Relaxed crystal structures

Hf5ZrOs4 (P4/mmm), relaxed in r2SCAN:
{"group": "P4/mmm", "cell": {"a": 3.244, "c": 17.22}, "sites": [["Hf", "1a", 0, 0, 0], ["Hf", "2g", 0, 0, 0.1886], ["Hf", "2g", 0, 0, 0.3766], ["Zr", "1d", 0.5, 0.5, 0.5], ["Os", "2h", 0.5, 0.5, 0.0944], ["Os", "2h", 0.5, 0.5, 0.2834]]}

HfZrP (Pnnm), relaxed in r2SCAN:
{"group": "Pnnm", "cell": {"a": 12.274, "b": 15.129, "c": 3.647}, "sites": [["Zr", "4g", 0.1588, 0.0222, 0], ["Zr", "4g", 0.0984, 0.2541, 0], ["Hf", "4g", 0.588, 0.0756, 0], ["Hf", "4g", 0.4735, 0.393, 0], ["Zr", "4g", 0.8129, 0.2096, 0], ["Hf", "4g", 0.8837, 0.4155, 0], ["P", "4g", 0.444, 0.2102, 0], ["P", "4g", 0.2436, 0.4096, 0], ["P", "4g", 0.6866, 0.3512, 0]]}
